Relaxed structures from a DFT study of interstitial H in amorphous In-Ga-Zn oxide (In:Ga:Zn = 2:3:1)

They can include metastable forms and reference structures, such as a clean host or a free molecule. Learned potentials proposed many of the starting structures, and made any amorphous part.

A periodic cell (Ga36HIn24O102Zn12, charge -1), relaxed in HSE06:
175
Lattice="13.0351 0 0 0 13.0351 0 0 0 13.0351" pbc="T T T"
O 2.295 10.092 0.031
Ga 1.809 1.112 0.151
O 11.257 6.845 0.153
O 4.334 7.371 0.157
Ga 5.585 3.379 0.383
O 3.611 0.925 0.459
O 6.887 4.643 0.511
Ga 0.086 6.186 0.538
Ga 3.631 5.697 0.6
O 5.066 10.192 0.702
O 8.485 0.025 0.808
O 8.451 10.239 0.889
O 12.561 4.324 0.993
In 6.787 11.544 0.982
O 8.092 7.532 1.235
O 11.9 9.728 1.171
In 0.602 10.999 1.176
O 1.958 5.636 1.375
Zn 9.791 6.593 1.392
Ga 12.095 1.2 1.51
O 9.648 4.697 1.49
O 0.827 1.708 1.595
Ga 4.496 8.671 1.588
In 10.056 11.574 1.57
O 11.932 12.428 1.624
Zn 7.462 1.268 2.047
In 6.596 6.188 2.001
O 5.931 0.007 2.089
Ga 4.464 1.158 2.083
O 5.526 2.665 2.071
In 1.255 3.703 2.08
O 4.643 5.484 2.106
O 12.894 6.894 2.446
O 5.923 8.147 2.633
O 2.951 8.591 2.562
O 11.063 2.144 2.677
In 11.185 4.228 2.8
In 11.626 8.507 2.847
In 8.234 9.055 2.846
O 2.936 2.823 2.909
O 7.179 10.88 3.099
O 1.251 11.238 3.124
In 1.789 7.014 3.163
O 9.86 7.403 3.245
O 10.117 10.141 3.231
Zn 4.433 4.024 3.302
O 9.42 12.845 3.337
O 8.205 2.362 3.39
O 3.767 0.293 3.534
O 0.045 4.133 3.697
O 7.367 5.458 3.722
Ga 9.771 1.523 3.848
Zn 5.288 12.026 3.854
Ga 2.653 1.529 4.241
In 2.562 9.981 4.194
Ga 8.127 11.969 4.253
O 4.549 10.338 4.39
Zn 7.181 3.616 4.455
Zn 5.667 8.765 4.521
O 12.44 9.395 4.458
O 0.96 0.943 4.594
O 2.4 5.572 4.56
Ga 0.572 12.193 4.598
O 10.252 4.717 4.692
In 8.861 6.319 4.755
O 5.293 3.768 4.948
O 7.684 8.642 4.893
Ga 10.942 10.598 4.974
O 6.71 12.895 4.952
O 11.841 12.214 5.065
Ga 0.754 4.925 5.158
O 1.925 8.208 5.155
O 10.292 1.833 5.585
O 9.105 11.112 5.57
O 1.839 11.325 5.737
O 5.169 7.354 5.793
O 2.852 2.328 5.858
O 12.934 6.364 5.928
Ga 9.896 3.553 6.15
O 8.065 3.756 6.238
In 3.192 6.844 6.175
Zn 0.814 1.953 6.29
Ga 4.184 3.495 6.33
In 12.857 8.474 6.276
Ga 8.028 9.809 6.295
Zn 11.128 0.293 6.569
O 0.486 3.858 6.603
O 8.195 6.725 6.7
O 11.323 9.916 6.671
Ga 6.25 12.606 6.702
O 6.48 10.723 6.755
O 4.434 12.812 6.853
Ga 6.36 7.002 7.135
Ga 3.044 11.58 7.081
O 3.34 4.922 7.212
Ga 12.083 5.661 7.436
O 12.651 1.016 7.475
O 11.143 7.246 7.536
O 10.834 4.302 7.581
O 7.105 0.804 7.734
O 5.061 2.704 7.737
O 3.614 9.962 7.816
In 7.093 3.138 7.928
Ga 9.419 7.468 7.872
O 8.857 9.282 7.877
O 0.733 8.802 8.101
O 10.006 12.548 8.068
O 5.969 5.589 8.226
O 3.348 7.265 8.247
Ga 5.417 10.078 8.204
Zn 10.399 10.638 8.168
In 1.629 4.101 8.358
O 6.247 8.445 8.361
In 3.878 1.174 8.453
O 2.003 2.096 8.482
O 9.115 2.357 8.545
Ga 8.658 0.586 8.65
O 2.568 12.549 8.564
O 0.323 5.624 8.802
Ga 2.437 8.764 8.935
Ga 4.198 5.723 8.97
Ga 0.442 1.28 9.062
O 5.832 11.529 9.221
In 10.801 3.128 9.381
In 12.364 9.459 9.528
H 10.723 0.284 9.565
O 8.815 7.007 9.55
Zn 7.681 8.817 9.62
O 12.819 2.836 9.829
O 7.062 3.774 9.898
O 3.008 4.515 9.886
O 1.757 10.159 10.097
Ga 2.128 11.921 10.206
O 0.545 12.89 10.198
O 10.872 0.887 10.321
In 7.113 5.806 10.33
O 8.011 0.349 10.449
Ga 0.57 6.482 10.427
O 12.066 7.524 10.457
O 1.938 7.714 10.53
O 4.042 1.706 10.55
O 5.018 6.182 10.613
Ga 6.942 11.802 10.596
O 8.1 10.358 10.79
Zn 10.102 10.481 10.855
Zn 7.255 2.301 11.037
O 10.943 4.423 10.977
O 4.286 9.369 10.964
In 10.389 6.462 11.107
Ga 3.175 3.255 11.203
O 6.827 7.906 11.313
O 3.47 12.18 11.431
Ga 4.96 7.792 11.451
O 12.727 10.029 11.624
In 12.269 12.701 11.746
O 10.115 8.725 11.8
Ga 1.454 9.088 11.759
Ga 4.682 0.575 11.936
In 12.633 3.488 11.934
O 0.578 5.361 11.86
O 8.609 5.739 11.88
O 1.645 2.564 12.044
In 9.509 0.764 12.143
O 5.964 12.17 12.119
O 10.446 11.872 12.207
O 8.758 2.658 12.253
Ga 3.948 10.602 12.287
O 5.967 1.905 12.405
In 8.201 8.73 12.549
Ga 11.858 8.645 12.647
O 11.665 1.563 12.74
O 4.016 4.128 12.684
O 0.566 7.905 12.935
O 0.975 12.565 12.863
Ga 8.672 4.292 13.027

A periodic cell (Ga36In24O102Zn12), relaxed in r2SCAN:
174
Lattice="13.0351 0 0 0 13.0351 0 0 0 13.0351" pbc="T T T"
Ga 8.6 4.436 -0.001
Ga 1.718 1.072 0.061
O 11.345 6.924 0.065
O 2.308 10.216 0.057
O 4.355 7.352 0.151
Ga 5.581 3.367 0.401
O 3.515 0.848 0.458
O 6.804 4.708 0.523
Ga 0.124 6.286 0.464
Ga 3.652 5.683 0.606
O 5.084 10.203 0.737
O 8.347 10.231 0.768
O 8.367 0.135 0.931
O 11.97 9.745 0.932
O 12.547 4.397 0.968
In 6.752 11.596 1.013
In 0.575 11.089 1.127
O 1.947 5.679 1.312
Zn 9.902 6.668 1.336
O 8.1 7.464 1.25
Ga 12.081 1.188 1.487
O 9.634 4.787 1.471
In 9.973 11.727 1.491
O 0.82 1.68 1.562
Ga 4.519 8.671 1.566
O 11.933 12.438 1.794
In 1.255 3.697 1.974
Ga 4.338 1.171 2.094
Zn 7.269 1.373 2.085
O 5.506 2.643 2.09
In 6.565 6.177 2.06
O 4.575 5.526 2.178
O 5.81 13.03 2.154
O 12.981 7.05 2.332
O 2.99 8.611 2.539
O 11.005 2.163 2.604
O 5.955 8.179 2.609
In 11.678 8.613 2.723
O 2.938 2.787 2.836
In 11.182 4.24 2.773
In 8.212 9.072 2.753
O 10.13 10.199 2.95
In 1.851 7.006 3.143
O 7.242 10.927 3.12
O 9.916 7.477 3.168
O 1.089 11.088 3.175
Zn 4.371 4.044 3.341
O 8.163 2.342 3.426
O 9.562 12.783 3.52
O 3.668 0.262 3.563
O 0.087 4.133 3.641
Ga 9.76 1.553 3.831
O 7.355 5.45 3.765
Zn 5.264 12.106 3.941
Ga 2.567 1.54 4.212
In 2.615 10.004 4.164
Ga 8.116 12.013 4.314
O 4.599 10.368 4.445
O 0.868 0.942 4.538
Zn 7.161 3.62 4.49
O 2.465 5.539 4.527
Zn 5.657 8.754 4.49
Ga 10.817 10.815 4.581
Ga 0.572 12.177 4.635
O 10.277 4.732 4.678
In 8.92 6.355 4.671
O 11.962 9.325 4.664
O 7.682 8.587 4.805
O 5.264 3.718 4.947
O 6.738 12.943 5.042
Ga 0.798 4.91 5.112
O 1.899 8.222 5.091
O 11.864 12.146 5.212
O 10.359 1.906 5.53
O 9.184 10.952 5.529
O 5.186 7.31 5.713
O 1.888 11.334 5.728
O 2.737 2.394 5.801
O 12.993 6.369 5.848
Zn 0.714 2.011 6.199
Ga 9.877 3.577 6.176
O 8.042 3.732 6.233
In 3.195 6.83 6.152
Ga 7.991 9.681 6.243
Ga 4.156 3.444 6.333
In 12.882 8.467 6.307
Zn 11.065 0.393 6.578
O 0.436 3.909 6.601
O 8.231 6.7 6.635
O 6.581 10.757 6.765
Ga 6.351 12.655 6.832
O 4.496 12.779 6.896
Ga 6.382 6.944 7.058
Ga 3.088 11.557 7.089
O 3.334 4.892 7.215
Ga 12.139 5.622 7.349
O 12.611 1.104 7.419
O 11.219 7.26 7.441
O 11.944 10.06 7.536
O 10.806 4.369 7.589
O 5.05 2.624 7.709
O 9.002 9.236 7.744
Zn 10.243 10.775 7.66
Ga 9.484 7.39 7.796
O 3.654 9.917 7.813
In 7.128 2.943 7.907
O 9.877 12.556 7.86
O 7.204 0.724 7.982
O 0.993 8.452 8.031
Ga 5.477 10.049 8.133
O 6.025 5.561 8.198
O 3.623 7.249 8.186
O 6.391 8.453 8.218
O 9.18 2.379 8.404
In 1.619 4.08 8.368
In 3.883 1.107 8.508
O 2.023 2.073 8.488
O 2.557 12.467 8.588
O 0.296 5.604 8.806
Ga 4.254 5.647 8.944
Ga 2.602 8.637 8.881
Ga 8.963 0.631 8.98
Ga 0.432 1.285 8.993
In 12.674 9.457 9.339
O 5.688 11.422 9.297
In 10.783 3.119 9.399
O 8.845 7.013 9.482
Zn 7.79 8.871 9.533
O 12.803 2.803 9.85
O 7.051 3.72 9.854
O 3.022 4.514 9.882
O 0.427 12.836 10.043
In 7.14 5.769 10.195
O 1.609 10.054 10.157
Ga 1.996 11.864 10.218
O 10.492 0.96 10.32
Ga 0.606 6.522 10.382
O 2.157 7.545 10.441
O 12.125 7.657 10.444
O 8.184 10.499 10.543
O 7.87 0.419 10.593
O 4.056 1.738 10.566
O 5.067 6.141 10.605
Ga 6.897 11.844 10.551
O 10.905 4.477 10.975
Zn 7.116 2.304 11.05
In 10.382 6.507 11.052
O 11.942 10.392 11.079
Ga 3.158 3.272 11.21
O 6.735 8.112 11.162
O 3.96 9.273 11.187
Zn 9.97 10.57 11.215
Ga 4.941 7.752 11.426
O 3.365 12.214 11.386
In 12.033 12.805 11.497
O 9.995 8.642 11.748
O 0.584 5.41 11.828
Ga 2.007 8.923 11.759
Ga 4.615 0.582 11.944
In 12.597 3.532 11.937
O 8.53 5.881 11.861
O 1.623 2.601 12.047
O 5.815 12.08 12.102
In 9.415 0.959 12.23
O 8.578 2.797 12.31
Ga 11.897 8.724 12.35
Ga 4.018 10.768 12.356
O 10.301 12.062 12.424
O 5.926 1.842 12.486
In 8.108 8.582 12.554
O 11.628 1.628 12.736
O 4.006 4.108 12.708
O 0.636 8.046 12.66
O 0.775 12.593 12.699
